Relaxed surfaces of HfZr3O8 (P-1)

Miller indices refer to the conventional cell with roughly a = 5.2 Å, b = 5.4 Å, c = 10.4 Å, alpha = 89.9°, beta = 89.9°, gamma = 80.2°. A slab's termination, or an adsorbate's site, needn't be the most stable one. Unless it was free, the lattice is the bulk crystal's, which may come from another functional.

A (112) slab (8 Hf, 64 O and 24 Zr atoms), relaxed in r2SCAN+rVV10:
96
Lattice="6.7448 0 0 -0.254 13.094 0 0 0 26.9608" pbc="T T F"
O 1.651 2.597 7.505
O 4.931 9.158 7.505
O 5.444 1.753 7.942
O 1.926 8.296 7.934
O 3.419 4.943 8.027
O -0.078 11.463 8.053
O 3.272 0.567 8.38
Zr 3.419 2.697 8.367
O 6.518 7.13 8.419
Hf -0.051 9.245 8.409
O 0.401 4.739 8.676
Zr 1.776 6.337 8.657
O 3.652 11.291 8.692
Zr 5.025 12.889 8.658
Hf 0.292 2.683 8.945
Zr 5.199 5.631 8.937
Zr 3.56 9.223 8.914
Zr 1.704 12.178 8.942
O 0.495 0.539 9.445
O 3.734 7.073 9.457
O 5.042 3.641 9.647
O 1.534 10.179 9.655
O 2.237 2.802 9.987
O 5.51 9.322 10.002
O 5.013 0.1 10.626
O 1.535 6.637 10.633
O 5.481 5.912 11.017
O 2 12.461 11.016
O 0.045 2.48 11.217
O 3.293 9.011 11.24
Zr 0.25 0.292 11.57
Hf 3.493 6.843 11.566
O 3.308 4.794 11.701
O -0.192 11.333 11.683
Zr 5.268 3.849 11.788
Zr 1.775 10.395 11.791
Zr 2 3.227 11.979
Zr 5.243 9.769 11.985
O 3.956 2.308 12.121
O 0.459 8.858 12.141
Hf 3.75 0.286 12.26
Zr 0.25 6.83 12.261
O 0.485 4.634 12.573
O 3.734 11.198 12.555
O 1.779 1.189 12.766
O 5.011 7.728 12.773
O 5.676 0.414 13.126
O 2.193 6.952 13.133
O 5.07 4.274 13.835
O 1.554 10.83 13.828
O 2.221 3.499 14.195
O 5.481 10.054 14.188
O 3.515 0.054 14.388
O 0.013 6.584 14.406
Hf 0.251 4.402 14.701
Zr 3.497 10.951 14.7
O 0.045 2.38 14.84
O 3.287 8.923 14.82
Zr 2.001 1.461 14.981
Zr 5.249 8.013 14.976
Zr 5.478 0.838 15.173
Zr 1.972 7.387 15.17
O 3.939 6.449 15.278
O 0.438 12.988 15.26
Zr 3.751 4.396 15.391
Hf 0.253 10.939 15.395
O 3.956 2.208 15.744
O 0.454 8.771 15.72
O 1.747 5.321 15.945
O 5.011 11.87 15.944
O 5.732 4.588 16.335
O 2.212 11.145 16.328
O 1.763 1.886 16.974
O 4.982 8.46 16.959
O 5.704 1.047 17.313
O 2.213 7.603 17.306
O 3.505 4.149 17.515
O 0.013 10.709 17.504
Hf 3.709 2.005 18.016
Zr 2.043 5.604 18.019
Zr 0.187 8.559 18.046
Zr 5.292 12.151 18.024
Zr 5.467 4.893 18.303
O 0.095 6.491 18.269
Zr 1.971 11.445 18.304
O 3.346 13.043 18.285
O 3.974 10.652 18.542
Zr 0.581 1.99 18.594
O 0.729 4.121 18.581
Hf 3.798 8.537 18.552
O 3.825 6.319 18.908
O 0.328 12.839 18.933
O 5.302 2.935 19.019
O 1.821 9.485 19.027
O 2.349 2.091 19.456
O 5.561 8.624 19.455

A (-112) slab (8 Hf, 64 O and 24 Zr atoms), relaxed in r2SCAN+rVV10:
96
Lattice="7.9207 0 0 -0.2007 12.4289 0 0 0 25.9434" pbc="T T F"
O 4.906 3.487 7.604
O 0.818 9.682 7.632
O 1.992 0.123 7.89
O 5.859 6.326 7.882
O 5.272 0.531 7.957
O 1.21 6.768 7.962
O 0.075 3.319 8.148
O 3.896 9.534 8.137
Zr 6.169 2.304 8.563
Zr 7.721 5.572 8.617
Hf 2.107 8.521 8.586
Zr 3.648 11.781 8.622
Zr 4.378 4.998 8.805
Zr 0.31 11.21 8.805
Hf 1.64 2.004 8.915
Zr 5.504 8.223 8.89
O 7.812 0.859 9.24
O 3.737 7.073 9.228
O 2.731 3.756 9.264
O 6.567 9.99 9.284
O 6.047 4.294 9.74
O 1.983 10.509 9.735
O 3.2 0.984 9.871
O 7.058 7.195 9.873
O 0.754 5.275 10.416
O 4.593 11.477 10.427
O 5.801 1.906 10.619
O 1.738 8.115 10.608
O 1.121 2.426 10.854
O 4.967 8.652 10.853
O 3.985 5.226 11.028
O -0.101 11.437 11.027
Zr 2.162 4.167 11.362
Hf 6.014 10.379 11.355
Zr 7.593 1.075 11.469
Zr 3.538 7.292 11.467
Zr 4.166 0.696 11.638
Zr 0.109 6.909 11.641
Hf 5.589 3.84 11.737
Zr 1.524 10.062 11.743
O 3.763 2.763 12.071
O 7.599 8.976 12.069
O 6.639 5.544 12.226
O 2.563 11.773 12.245
O 1.954 6.128 12.51
O 5.805 12.335 12.493
O 6.974 2.74 12.707
O 2.9 8.94 12.719
O 0.732 0.918 13.236
O 4.605 7.146 13.225
O 5.551 9.959 13.434
O 1.7 3.751 13.45
O 4.942 4.314 13.698
O 0.866 10.543 13.718
O 3.942 0.895 13.873
O -0.094 7.11 13.874
Zr 5.981 6.025 14.2
Hf 1.916 12.247 14.206
Zr 3.54 2.962 14.306
Zr 7.396 9.177 14.303
Zr 0.113 2.583 14.474
Zr 3.967 8.795 14.476
Hf 1.491 5.708 14.589
Zr 5.343 11.92 14.582
O 7.606 4.65 14.916
O 3.52 10.86 14.915
O 6.585 1.232 15.09
O 2.538 7.434 15.09
O 1.905 1.752 15.324
O 5.767 7.971 15.335
O 2.912 4.61 15.517
O 6.751 10.811 15.528
O 4.506 2.674 16.072
O 0.447 8.891 16.07
O 5.522 5.577 16.208
O 1.457 11.792 16.203
O 7.815 2.798 16.703
O 0.938 6.096 16.659
O 3.768 9.014 16.715
O 4.774 12.33 16.679
Hf 6.066 1.653 17.029
Zr 7.195 4.876 17.138
Zr 2.001 7.863 17.054
Zr 3.127 11.089 17.138
Zr 3.857 4.306 17.322
Zr 7.705 10.515 17.326
Zr 1.537 1.353 17.381
Hf 5.398 7.565 17.357
O 7.63 0.339 17.795
O 3.609 6.552 17.806
O 2.434 3.126 17.986
O 6.295 9.318 17.982
O 5.714 3.534 18.053
O 1.646 9.76 18.061
O 2.799 0.17 18.339
O 6.687 6.405 18.312

A (1-12) slab (8 Hf, 64 O and 24 Zr atoms), relaxed in r2SCAN+rVV10:
96
Lattice="7.9207 0 0 0.2294 12.4268 0 0 0 25.963" pbc="T T F"
O 2.842 2.192 7.627
O 6.902 8.406 7.642
O 7.876 5.578 7.9
O 4.053 11.779 7.894
O 3.225 5.132 7.958
O 7.311 11.372 7.962
O 2.083 8.557 8.148
O 5.934 2.312 8.161
Zr 4.12 3.362 8.566
Zr 1.82 6.33 8.631
Zr 0.256 9.594 8.558
Hf 5.659 0.113 8.656
Zr 2.334 0.658 8.821
Hf 6.419 6.874 8.844
Zr 7.541 3.666 8.905
Zr 3.693 9.872 8.895
O 5.775 4.823 9.229
O 1.94 11.028 9.248
O 0.691 1.898 9.291
O 4.759 8.095 9.284
O 4.01 1.361 9.744
O 0.151 7.577 9.749
O 1.168 4.686 9.886
O 5.261 10.902 9.874
O 6.618 0.406 10.43
O 2.765 6.607 10.437
O 3.764 3.775 10.627
O 7.861 9.99 10.627
O 6.995 3.239 10.857
O 3.163 9.462 10.858
O 1.94 0.424 11.042
O 6.01 6.647 11.034
Zr 0.124 1.498 11.368
Zr 4.193 7.714 11.365
Zr 5.564 4.588 11.478
Hf 1.725 10.801 11.471
Hf 2.149 4.968 11.645
Zr 6.228 11.175 11.651
Zr 3.563 1.827 11.754
Zr 7.644 8.04 11.754
O 1.72 2.921 12.076
O 5.802 9.12 12.09
O 4.608 0.112 12.247
O 0.747 6.309 12.238
O 3.972 5.747 12.5
O 8.074 11.957 12.502
O 4.946 2.929 12.735
O 1.121 9.148 12.712
O 2.789 10.957 13.228
O 6.614 4.737 13.251
O 7.581 1.928 13.461
O 3.763 8.138 13.463
O 2.896 1.347 13.716
O 6.987 7.576 13.725
O 1.932 4.766 13.873
O 6.015 10.965 13.887
Zr 8.011 5.845 14.209
Zr 4.172 12.059 14.209
Zr 1.507 2.71 14.312
Hf 5.586 8.917 14.318
Hf 6.01 3.084 14.492
Zr 2.171 9.298 14.485
Zr 3.541 6.171 14.598
Zr 7.611 12.387 14.595
O 5.564 1.035 14.92
O 1.724 7.239 14.929
O 4.572 4.424 15.105
O 0.739 10.647 15.106
O 7.794 3.895 15.336
O 3.97 10.111 15.336
O 0.886 1.052 15.533
O 4.969 7.278 15.526
O 2.473 2.983 16.089
O 6.566 9.2 16.077
O 3.494 0.097 16.219
O 7.583 6.309 16.214
O 5.794 2.858 16.715
O 2.975 5.791 16.679
O 1.96 9.062 16.734
O 7.043 11.987 16.672
Zr 5.171 0.801 17.142
Zr 4.042 4.014 17.068
Hf 1.316 7.012 17.119
Zr 0.194 10.22 17.058
Hf 1.846 1.346 17.307
Zr 5.914 7.555 17.332
Zr 7.478 4.291 17.405
Zr 3.614 10.523 17.397
O 5.652 5.329 17.815
O 1.801 11.573 17.802
O 0.423 2.514 18.001
O 4.51 8.753 18.005
O 3.681 2.107 18.069
O 7.779 8.308 18.063
O 0.832 5.479 18.321
O 4.893 11.694 18.336

A (11-1) slab (6 Hf, 48 O and 18 Zr atoms), relaxed in r2SCAN+rVV10 with the first 31 atoms held:
72
Lattice="6.7448 0 0 -3.2476 11.1709 0 0 0 26.9388" pbc="T T F"
O -1.715 9.74 11.2
O 0.014 6.562 11.443
O 5.015 0.892 11.462
O 3.294 3.259 11.54
Zr 0.26 10.546 11.612
O 3.955 7.269 12.04
Hf -3.003 11.138 11.963
O 2.248 9.622 12.106
O 0.49 3.958 12.155
O 2.199 0.77 12.367
Zr 5.255 2.924 12.391
Zr 1.995 2.706 13.035
O 5.051 4.861 13.059
O 0.015 1.673 13.271
O 1.754 7.18 13.319
O 0.047 9.533 13.386
Hf 0.26 5.664 13.463
Zr 3.743 6.256 13.813
O 3.956 2.372 13.886
O 2.235 4.739 13.963
O -2.757 10.24 13.982
O -1.028 7.062 14.226
Zr 2.009 9.216 14.237
Zr -1.253 8.994 14.887
O 1.784 11.147 14.899
O 3.513 7.969 15.143
O 1.769 2.3 15.162
O 0.048 4.666 15.239
Zr 0.261 0.783 15.312
Hf 3.744 1.375 15.662
O 0.709 8.677 15.739
O 1.706 9.393 7.307
O -1.585 10.811 7.736
O -0.132 1.719 7.924
Zr 3.509 9.497 8.217
O -1.359 8.347 8.415
Hf 0.078 9.729 8.378
O 3.662 2.582 8.604
Zr 1.691 1.587 8.764
O 1.512 3.75 9.09
Zr 5.312 1.42 9.36
O 3.383 0.229 9.539
O 2.758 10.632 9.547
O -1.643 5.678 9.612
O 3.245 8.031 9.644
Hf 3.525 4.238 9.798
Zr 0.217 4.796 10.224
O 0.469 8.789 10.226
O 5.484 3.315 10.318
O 0.665 1.397 10.431
Zr -1.538 7.713 10.44
O 2.179 5.686 10.458
Zr 1.993 7.603 11.192
O 3.989 5.419 15.806
O -1.005 11.033 15.845
O 5.719 2.123 16.071
Zr 1.987 4.234 16.209
Zr -1.174 4.095 16.727
O 3.591 3.134 16.884
O 3.502 10.675 16.886
O 1.88 6.177 17.036
Hf 3.809 7.064 17.018
O -1.49 8.606 16.986
Zr 0.453 7.607 17.491
O 0.596 3.773 17.57
O -1.163 6.192 17.725
O 3.927 0.344 17.761
Zr -1.176 10.46 17.953
O 2.537 8.314 18.063
Zr 2.292 10.298 18.388
O 0.268 9.19 18.772
O -2.669 10.639 19.307

A (102) slab (6 Hf, 48 O and 18 Zr atoms), relaxed in r2SCAN+rVV10:
72
Lattice="5.2829 0 0 -1.6224 14.5242 0 0 0 24.5237" pbc="T T F"
O 0.738 1.341 7.587
O 3.519 1.422 7.634
O -0.041 8.569 7.592
O 2.717 8.647 7.637
O 1.01 4.337 7.728
O 0.236 11.562 7.707
O 3.718 4.878 7.904
O 2.929 12.154 7.911
Zr 3.074 14.244 7.95
Zr 3.908 6.965 7.956
Hf 4.785 3.056 8.107
Zr 3.994 10.303 8.078
O 2.276 6.686 9.132
O 1.417 13.935 9.078
Zr 2.064 1.23 9.193
Hf 1.269 8.477 9.202
Zr 2.074 4.64 9.34
Zr 1.279 11.885 9.337
O -0.342 7.066 9.593
O -1.208 14.351 9.598
O 3.341 2.953 9.674
O 2.536 10.189 9.668
O 0.678 2.874 9.783
O -0.107 10.117 9.783
O 0.079 12.339 11.127
O 0.91 5.066 11.152
O 3.552 5.135 11.22
O 2.74 12.402 11.186
O 2.035 0.803 11.284
O 1.238 8.081 11.293
Zr 4.756 3.384 11.491
Zr 3.943 10.644 11.476
Zr -0.461 6.793 11.668
Hf -1.278 14.054 11.656
O 4.692 1.331 11.806
O 3.88 8.593 11.813
O 3.058 3.125 12.717
O 2.249 10.387 12.711
Hf 2.124 4.926 12.868
Zr 1.306 12.187 12.856
Zr 2.995 1.071 13.033
Zr 2.186 8.336 13.048
O 0.433 3.653 13.24
O -0.393 10.899 13.231
O 3.388 6.578 13.338
O 2.576 13.845 13.304
O 0.767 6.641 13.396
O -0.065 13.914 13.372
O 1.79 1.582 14.74
O 0.952 8.863 14.741
O 4.41 1.503 14.85
O 2.054 4.629 14.925
O 3.592 8.791 14.855
O 1.188 11.914 14.931
Zr -0.433 7.095 15.187
Zr -1.229 14.34 15.184
Zr 0.404 3.226 15.331
Hf -0.424 10.503 15.322
O 4.712 5.045 15.446
O 3.853 12.294 15.392
Hf 2.965 1.4 16.417
Zr 2.134 8.677 16.446
Zr 3.054 4.736 16.574
O 3.2 6.826 16.613
Zr 2.22 12.015 16.568
O 2.411 14.102 16.62
O 1.458 0.118 16.796
O 0.61 7.418 16.817
O 4.232 3.034 16.89
O 1.729 3.115 16.937
O 3.411 10.333 16.887
O 0.887 10.411 16.932

A (112) slab (12 Hf, 96 O and 36 Zr atoms), relaxed in r2SCAN+rVV10 with the first 48 atoms held:
144
Lattice="6.7448 0 0 -0.254 13.094 0 0 0 33.2733" pbc="T T F"
O 5.049 4.331 13.82
O 1.53 10.884 13.812
O 2.233 3.499 14.196
O 5.493 10.053 14.193
O 3.512 0.07 14.386
O 0.013 6.602 14.404
Hf 0.259 4.414 14.715
Zr 3.504 10.962 14.714
O 0.047 2.379 14.812
O 3.291 8.921 14.797
Zr 2.007 1.48 14.98
Zr 5.253 8.031 14.98
Zr 5.492 0.819 15.137
Zr 1.992 7.362 15.137
O 3.954 6.472 15.32
O 0.454 13.014 15.305
Zr 3.741 4.431 15.403
Hf 0.242 10.979 15.402
O 3.987 2.229 15.731
O 0.488 8.791 15.713
O 1.753 5.34 15.924
O 5.012 11.894 15.921
O 5.715 4.509 16.305
O 2.196 11.062 16.298
O 1.803 1.942 16.976
O 5.029 8.495 16.969
O 2.247 7.664 17.35
O 5.732 1.11 17.352
O 0.012 10.776 17.542
O 3.512 4.213 17.56
Hf 3.757 2.025 17.871
Zr 0.258 8.573 17.871
O 0.045 6.532 17.953
O 3.291 13.084 17.968
Zr 2.007 5.642 18.136
Zr 5.252 12.185 18.136
Zr 5.491 4.973 18.293
Zr 1.992 11.524 18.293
O 0.708 4.083 18.477
O 3.953 10.625 18.461
Zr 0.495 2.042 18.559
Hf 3.741 8.59 18.559
O 3.986 6.402 18.869
O 0.487 12.934 18.887
O 5.251 2.951 19.08
O 1.766 9.505 19.077
O 2.469 2.12 19.461
O 5.695 8.674 19.454
O 1.652 2.592 7.509
O 4.93 9.152 7.512
O 5.443 1.748 7.946
O 1.926 8.291 7.937
O 3.42 4.933 8.029
O -0.076 11.452 8.053
O 3.273 0.557 8.376
Zr 3.418 2.691 8.371
O 6.52 7.121 8.416
Hf -0.051 9.237 8.413
O 0.406 4.731 8.681
Zr 1.775 6.332 8.659
O 3.655 11.284 8.697
Zr 5.021 12.884 8.66
Zr 5.2 5.621 8.935
Zr 3.558 9.216 8.921
Zr 1.704 12.167 8.939
Hf 0.29 2.677 8.952
O 0.495 0.53 9.443
O 3.735 7.065 9.455
O 5.047 3.637 9.65
O 1.537 10.174 9.657
O 2.241 2.783 9.994
O 5.515 9.306 10.009
O 5.013 0.105 10.627
O 1.534 6.643 10.634
O 5.48 5.912 11.016
O 1.999 12.461 11.014
O 0.045 2.476 11.221
O 3.294 9.007 11.243
Zr 0.256 0.286 11.56
Hf 3.5 6.838 11.558
O 3.304 4.789 11.681
O -0.197 11.329 11.663
Zr 5.265 3.849 11.8
Zr 1.772 10.394 11.801
Zr 1.999 3.226 11.983
Zr 5.242 9.767 11.989
O 3.961 2.302 12.138
O 0.464 8.853 12.159
Hf 3.742 0.28 12.257
Zr 0.241 6.825 12.259
O 0.488 4.634 12.574
O 3.735 11.196 12.558
O 1.777 1.184 12.766
O 5.009 7.724 12.772
O 5.683 0.39 13.129
O 2.202 6.932 13.136
O 1.797 6.073 20.137
O 5.061 12.614 20.144
O 5.735 5.28 20.501
O 2.222 11.82 20.508
O 0.265 1.808 20.716
O 3.511 8.37 20.699
Zr 3.758 6.179 21.015
Hf 0.258 12.724 21.016
O 3.535 4.151 21.114
O 0.038 10.702 21.135
Zr 5.502 3.237 21.284
Zr 2.001 9.778 21.29
Zr 2.227 2.61 21.472
Zr 5.479 9.156 21.473
O 4.196 1.675 21.611
O 0.695 8.215 21.593
Hf 0.499 6.166 21.716
Zr 3.743 12.718 21.713
O 0.706 3.997 22.03
O 3.954 10.528 22.052
O 2 0.543 22.26
O 5.264 7.092 22.257
O 2.465 6.361 22.639
O 5.731 12.899 22.646
O 5.229 3.698 23.264
O 1.759 10.221 23.279
O 2.462 2.83 23.616
O 5.698 9.367 23.623
O 0.264 5.939 23.818
O 3.505 12.474 23.83
Zr 2.296 0.837 24.334
Zr 5.544 7.383 24.338
Hf 3.709 10.327 24.322
Zr 0.441 3.788 24.353
Zr 5.723 0.12 24.613
O 0.344 1.72 24.576
Zr 2.224 6.672 24.614
O 3.593 8.273 24.592
Hf 4.05 3.767 24.86
O 4.224 5.883 24.857
Zr 0.581 10.313 24.903
O 0.726 12.447 24.897
O 4.075 1.552 25.221
O 0.579 8.071 25.244
O 2.073 4.713 25.336
O 5.301 11.256 25.327
O 5.814 3.852 25.762
O 2.347 10.412 25.764

A (11-2) slab (8 Hf, 64 O and 24 Zr atoms), relaxed in r2SCAN+rVV10:
96
Lattice="6.7448 0 0 0.2511 13.1114 0 0 0 26.9572" pbc="T T F"
O 6.67 2.442 7.506
O 3.409 8.991 7.496
O 3.691 3.322 7.95
O 0.431 9.865 7.935
O 1.688 0.1 8.042
O 5.141 6.642 8.059
Zr 1.693 2.349 8.391
O 1.529 4.48 8.417
Zr 5.175 8.914 8.382
O 5.002 11.033 8.403
Zr 0.282 11.82 8.648
O 5.383 0.292 8.652
Hf 3.53 5.259 8.678
O 2.163 6.849 8.691
Zr 5.297 2.36 8.929
Zr 0.201 5.962 8.945
Zr 2.044 8.917 8.928
Hf 3.705 12.519 8.956
O 2.247 11.079 9.448
O 5.486 4.521 9.464
O 3.296 1.399 9.65
O 6.784 7.957 9.651
O 0.498 2.236 10.001
O 3.992 8.821 9.994
O 3.278 4.966 10.634
O 6.771 11.524 10.618
O 0.492 5.703 11.025
O 3.99 12.249 11.005
O 5.05 2.57 11.239
O 1.781 9.125 11.237
Zr 5.247 4.762 11.58
Zr 1.993 11.322 11.567
O 1.553 0.261 11.706
O 5.063 6.821 11.703
Zr 3.526 1.201 11.785
Hf 0.274 7.752 11.777
Hf 0.253 1.826 11.987
Zr 3.746 8.383 11.979
O 2.201 2.732 12.117
O 5.716 9.292 12.11
Zr 1.999 4.762 12.264
Zr 5.497 11.317 12.259
O 5.497 0.412 12.554
O 2.235 6.967 12.554
O 6.773 3.848 12.77
O 3.523 10.416 12.778
O 3.933 4.632 13.146
O 0.682 11.197 13.133
O 3.321 0.775 13.824
O 6.816 7.34 13.811
O 0.481 1.556 14.179
O 3.976 8.124 14.188
O 1.769 5.005 14.403
O 5.251 11.56 14.404
Zr 5.251 0.655 14.698
Zr 2.005 7.21 14.693
O 5.032 2.681 14.847
O 1.803 9.24 14.841
Zr 0.258 3.589 14.978
Hf 3.751 10.146 14.971
Hf 3.73 4.22 15.18
Zr 0.477 10.771 15.172
O 5.685 5.151 15.255
O 2.451 11.711 15.251
Zr 2.01 0.651 15.39
Zr 5.502 7.21 15.377
O 2.223 2.847 15.72
O 5.698 9.402 15.718
O 3.512 6.269 15.932
O 0.264 12.834 15.952
O 3.977 0.448 16.339
O 0.726 7.006 16.324
O 6.757 3.151 16.963
O 3.505 9.736 16.956
O 3.964 4.015 17.306
O 0.708 10.574 17.307
O 1.757 0.893 17.509
O 5.263 7.451 17.493
Zr 1.96 3.055 18.029
Zr 3.803 6.01 18.013
Zr 5.451 9.612 18.028
Hf 0.55 12.564 18.001
Zr 3.722 0.152 18.309
O 1.841 5.123 18.266
Hf 0.474 6.713 18.279
O 5.366 11.68 18.305
O 2.475 7.492 18.54
O 5.747 0.94 18.554
Zr 5.574 3.058 18.576
Zr 2.311 9.623 18.566
O 5.607 5.33 18.898
O 2.316 11.873 18.916
O 3.572 2.107 19.022
O 0.313 8.65 19.007
O 0.594 2.981 19.461
O 4.078 9.53 19.452

A (010) slab (4 Hf, 32 O and 12 Zr atoms), relaxed in r2SCAN+rVV10:
48
Lattice="5.1192 0 0 -0.012 10.4406 0 0 0 25.2324" pbc="T T F"
O 0.619 3.702 7.639
O 0.628 8.949 7.623
O 3.407 1.065 7.889
O 3.388 6.278 7.879
Zr 1.864 4.979 8.517
Zr 1.871 10.22 8.519
Zr 4.577 7.647 8.718
Hf 4.578 2.422 8.751
O 3.138 3.707 9.305
O 3.126 8.927 9.315
O 1.012 1.304 9.625
O 1.018 6.523 9.627
O 0.729 3.971 10.236
O 0.737 9.193 10.235
O 3.781 1.592 10.608
O 3.769 6.815 10.612
Zr 2.198 2.828 11.134
Hf 2.2 8.051 11.117
Zr 5.018 0.223 11.442
Zr 5.01 5.46 11.439
O 3.449 4.185 11.952
O 3.447 9.393 11.954
O 1.436 1.323 12.374
O 1.44 6.556 12.355
O 1.075 3.873 12.877
O 1.079 9.106 12.858
O 4.187 1.035 13.279
O 4.185 6.244 13.28
Zr 2.623 4.969 13.793
Zr 2.616 10.206 13.79
Hf 0.314 2.377 14.116
Zr 0.316 7.601 14.098
O 3.865 3.613 14.62
O 3.852 8.837 14.624
O 1.778 1.236 14.997
O 1.785 6.458 14.997
O 1.497 3.905 15.605
O 1.503 9.124 15.607
O 4.508 1.502 15.918
O 4.496 6.721 15.927
Zr 3.057 2.782 16.514
Hf 3.056 8.006 16.482
Zr 0.644 0.208 16.713
Zr 0.65 5.45 16.715
O 4.227 9.363 17.344
O 4.246 4.151 17.354
O 1.886 1.479 17.609
O 1.896 6.727 17.594

A (1-20) slab (10 Hf, 80 O and 30 Zr atoms), relaxed in r2SCAN+rVV10:
120
Lattice="10.4406 0 0 -0.0168 12.2466 0 0 0 24.8179" pbc="T T F"
O 0.937 1.547 7.295
O 6.147 1.537 7.292
O 6.904 7.649 7.307
O 1.671 7.653 7.291
Hf 2.246 2.933 7.893
Zr 7.459 2.939 7.855
O 1.223 4.719 7.889
O 6.449 4.746 7.898
Zr 5.585 9.047 7.852
Zr 0.359 9.061 7.853
O 1.376 10.857 7.893
O 6.587 10.855 7.882
O 3.744 4.503 8.209
O 8.967 4.554 8.205
O 4.056 10.643 8.224
O 9.286 10.662 8.205
Zr -0.001 0.186 8.446
Zr 5.203 0.169 8.449
Zr 2.61 6.29 8.446
Hf 7.836 6.296 8.47
O 3.581 1.555 8.585
O 8.804 1.571 8.594
O 4.244 7.663 8.583
O 9.45 7.686 8.588
Zr 0.048 4.5 9.648
Zr 7.761 10.627 9.646
O 1.539 2.922 9.706
O 6.769 2.934 9.701
Zr 5.273 4.497 9.654
O 1.061 9.062 9.695
O 6.273 9.06 9.698
Hf 2.535 10.623 9.656
O 1.355 0.141 9.997
O 6.574 0.159 9.993
O 1.256 6.277 9.995
O 6.481 6.284 9.997
O 3.789 5.948 10.446
O 9.015 5.966 10.437
O 4.001 12.069 10.443
O 9.223 12.098 10.439
Zr 2.87 1.593 10.701
Hf 8.09 1.606 10.678
Zr 4.944 7.728 10.682
Zr 10.169 7.736 10.685
O 4.222 3.085 10.784
O 9.426 3.105 10.783
O 3.593 9.219 10.771
O 8.817 9.228 10.793
O 0.839 4.579 11.775
O 6.045 4.584 11.78
O 1.757 10.691 11.769
O 6.984 10.698 11.787
Hf 2.339 5.905 12.016
Zr 7.558 5.904 12.018
Zr 0.244 12.016 12.017
Zr 5.476 12.019 12.011
O 1.34 1.638 12.215
O 6.564 1.651 12.187
O 1.265 7.756 12.199
O 6.487 7.78 12.207
O 3.872 1.332 12.631
O 9.095 1.345 12.603
O 3.932 7.449 12.611
O 9.154 7.474 12.619
Zr 4.943 3.211 12.807
Zr 10.175 3.213 12.801
Zr 2.861 9.325 12.799
Hf 8.08 9.325 12.802
O 3.435 4.532 13.031
O 8.662 4.539 13.049
O 4.374 10.645 13.038
O 9.58 10.65 13.043
O 1.602 6.001 14.025
O 6.826 6.01 14.047
O 0.993 12.125 14.035
O 6.197 12.145 14.034
Hf 2.346 1.377 14.14
Zr 7.565 1.39 14.117
Zr 0.25 7.494 14.133
Zr 5.474 7.502 14.135
O 1.195 3.131 14.379
O 6.418 3.161 14.375
O 1.404 9.263 14.381
O 6.63 9.282 14.372
O 3.862 2.824 14.825
O 9.08 2.842 14.821
O 3.938 8.946 14.821
O 9.163 8.953 14.822
O 3.667 0.049 15.117
O 8.896 0.061 15.112
O 4.146 6.17 15.12
O 9.357 6.167 15.123
Zr 2.658 4.603 15.172
Hf 7.883 4.606 15.162
Zr 5.145 10.733 15.164
Zr 10.371 10.73 15.17
O 1.632 1.412 16.223
O 6.854 1.428 16.233
O 0.969 7.544 16.23
O 6.174 7.567 16.235
Hf 2.582 8.934 16.348
Zr -0.004 2.797 16.372
Zr 5.233 2.814 16.369
Zr 7.808 8.939 16.372
O 1.133 4.568 16.613
O 6.363 4.587 16.594
O 1.452 10.676 16.613
O 6.675 10.727 16.609
Hf 8.19 0.05 16.925
O 3.832 4.374 16.936
O 9.042 4.373 16.925
O 3.97 10.483 16.92
O 9.196 10.511 16.929
Zr 2.977 0.044 16.963
Zr 4.834 6.183 16.966
Zr 10.06 6.168 16.965
O 4.288 1.446 17.525
O 9.498 1.436 17.523
O 3.515 7.581 17.511
O 8.747 7.576 17.527

A (10-2) slab (6 Hf, 48 O and 18 Zr atoms), relaxed in r2SCAN+rVV10:
72
Lattice="5.2829 0 0 1.642 14.5389 0 0 0 24.5383" pbc="T T F"
O 2.567 0.812 7.597
O 6.166 7.986 7.647
O 3.396 8.071 7.592
O 5.341 0.725 7.65
O 3.71 5.097 7.721
O 4.479 12.319 7.738
O 1.116 4.461 7.916
O 1.88 11.762 7.926
Hf 1.234 2.396 7.989
Zr 2.06 9.677 7.962
Zr 2.163 6.324 8.088
Zr 2.973 13.591 8.089
O 4.886 2.706 9.128
O 5.692 9.984 9.114
Zr 3.887 0.891 9.208
Zr 4.713 8.164 9.205
Zr 4.729 4.752 9.363
Hf 5.546 12.019 9.361
O 2.253 2.29 9.615
O 3.07 9.563 9.604
O 5.996 6.431 9.684
O 6.798 13.694 9.679
O 3.329 6.513 9.804
O 4.155 13.778 9.793
O 3.526 4.317 11.137
O 4.354 11.579 11.128
O 0.908 4.253 11.209
O 1.713 11.513 11.199
O 3.863 1.299 11.313
O 4.691 8.583 11.302
Hf 2.102 5.997 11.48
Zr 2.921 13.267 11.481
Zr 2.163 2.575 11.676
Zr 2.984 9.846 11.672
O 1.214 0.772 11.831
O 2.053 8.038 11.818
O 5.701 6.262 12.708
O 6.504 13.535 12.72
Zr 4.752 4.459 12.862
Zr 5.573 11.727 12.866
Hf 4.813 1.037 13.058
Zr 5.636 8.306 13.057
O 3.053 5.735 13.225
O 3.866 12.99 13.236
O 0.724 2.781 13.329
O 1.561 10.06 13.34
O 3.389 2.717 13.402
O 4.203 9.994 13.411
O 3.586 0.521 14.734
O 4.402 7.795 14.745
O 0.919 0.603 14.854
O 4.662 4.744 14.923
O 1.759 7.879 14.859
O 5.487 12.01 14.934
Zr 2.186 2.282 15.176
Hf 3.012 9.554 15.177
Zr 3.028 6.143 15.33
Zr 3.844 13.409 15.333
O 2.029 4.328 15.41
O 2.865 11.589 15.424
Zr 5.584 7.982 16.449
Zr 4.752 0.71 16.451
Hf 5.681 4.638 16.549
O 0.516 2.573 16.622
O 1.395 9.811 16.613
Zr 6.497 11.896 16.576
O 3.205 1.937 16.817
O 4.078 9.254 16.8
O 4.348 6.222 16.942
O 1.574 6.309 16.888
O 5.161 13.502 16.946
O 2.391 13.587 16.892
